Relaxed structures: ZnSe/In0.75Al0.25P on In0.75Al0.25P(110)

Each layer is strained to the substrate's lattice, and an alloy is one quasirandom cell.

Bulk ZnSe, strained in its (110) plane (ZnSe), relaxed in r2SCAN+rVV10:
{"group": "Imm2", "cell": {"a": 3.925, "b": 4.087, "c": 5.78}, "sites": [["Se", "2b", 0, 0.5, 0.4965], ["Zn", "2a", 0, 0, 0.2535]]}

A superlattice of the two layers (8 Al, 24 In, 32 P, 32 Se and 32 Zn atoms), relaxed in r2SCAN:
128
Lattice="8.1742 0 0 0 11.56 0 0 0 32.0253" pbc="T T T"
Zn 4.08 0.031 0.828
Zn 0.024 5.88 0.832
Zn 0.011 0.025 0.897
Zn 4.065 5.87 0.872
Se 2.047 10.07 0.884
Se 2.048 4.413 1.049
Se 6.128 4.451 1.023
Se 6.132 10.161 1.02
Se 0.006 1.446 2.925
Se 4.084 1.442 2.875
Zn 6.132 2.861 2.921
Se 0 7.239 2.905
Se 4.091 7.248 2.924
Zn 2.044 8.635 2.908
Zn 2.045 2.853 2.95
Zn 6.134 8.641 2.954
Se 2.046 4.347 4.897
Se 6.131 4.341 4.884
Zn 0.001 5.752 4.869
Zn 4.09 5.753 4.878
Se 2.046 10.128 4.861
Se 6.132 10.133 4.898
Zn 0.003 11.534 4.888
Zn 4.089 11.538 4.859
Se 0.002 1.456 6.849
Se 4.086 1.452 6.833
Zn 6.13 2.861 6.847
Se 0.001 7.235 6.837
Se 4.089 7.236 6.841
Zn 2.045 8.644 6.833
Zn 2.045 2.863 6.853
Zn 6.131 8.643 6.851
Se 2.043 4.346 8.812
Se 6.13 4.344 8.81
Zn 0 5.754 8.804
Zn 4.086 5.753 8.804
Se 2.043 10.121 8.805
Se 6.13 10.125 8.812
Zn 0 11.531 8.806
Zn 4.086 11.533 8.801
Se 4.084 1.454 10.77
Se 8.173 1.457 10.765
Zn 2.042 2.863 10.774
Zn 6.128 2.863 10.777
Se 4.085 7.236 10.767
Se 8.172 7.236 10.771
Zn 2.042 8.643 10.778
Zn 6.128 8.642 10.776
Se 2.041 4.346 12.732
Se 6.127 4.344 12.74
Zn 4.083 5.746 12.722
Zn 8.171 5.747 12.728
Se 2.04 10.118 12.748
Se 6.128 10.125 12.733
Zn 4.081 11.523 12.727
Zn 8.173 11.521 12.712
Se 8.172 1.486 14.64
Se 4.084 1.48 14.676
Zn 2.04 2.918 14.746
Se 4.084 7.279 14.657
Se 8.171 7.268 14.676
Zn 6.129 2.918 14.76
Zn 2.039 8.71 14.786
Zn 6.129 8.707 14.755
P 2.045 4.252 16.644
P 6.124 4.24 16.67
P 2.042 10.027 16.708
P 6.127 10.029 16.666
In 4.086 5.702 16.798
In 8.17 5.701 16.838
In 8.17 11.496 16.802
In 4.087 11.495 16.855
P 0.001 1.472 18.809
In 2.062 2.939 18.804
In 6.106 2.941 18.849
In 2.061 8.655 18.847
In 6.11 8.655 18.793
P 4.076 1.387 18.948
P 4.086 7.132 18.885
P 8.171 7.171 18.912
P 2.043 4.525 20.811
P 6.129 4.559 20.847
P 6.028 10.201 20.805
In 0.022 11.531 20.844
Al 0.017 5.83 20.86
Al 4.069 5.822 20.852
P 2.15 10.114 20.946
Al 4.071 11.541 20.866
P 4.088 1.386 22.768
In 2.064 2.922 22.794
In 6.111 2.926 22.808
P 3.984 7.233 22.768
P 0.103 7.262 22.762
In 6.115 8.645 22.802
Al 2.062 8.65 22.826
P 0.001 1.473 22.86
P 2.047 9.978 24.81
P 2.055 4.316 24.898
P 6.123 4.344 24.897
In 0.018 5.815 24.89
In 4.074 5.814 24.891
P 6.133 10.064 24.9
In 0.022 11.532 24.9
In 4.069 11.534 24.9
P 0.008 1.446 26.971
In 2.063 2.918 26.997
In 6.111 2.924 27.002
In 2.06 8.65 26.991
In 6.116 8.651 26.997
P 4.077 1.361 27.059
P 4.088 7.139 27.053
P 0.001 7.167 27.055
P 2.045 4.522 28.984
P 6.131 4.552 28.999
Al 0.02 5.83 29.008
Al 4.069 5.822 29.017
P 6.032 10.214 28.991
In 0.024 11.549 29.038
Al 4.072 11.552 29.007
P 2.15 10.121 29.076
P 4.087 1.359 30.937
In 2.061 2.876 30.917
In 6.115 2.878 30.911
P 0.111 7.224 30.933
Al 2.066 8.608 30.911
In 6.114 8.572 30.91
P 3.979 7.184 30.964
P 0.002 1.446 31.09
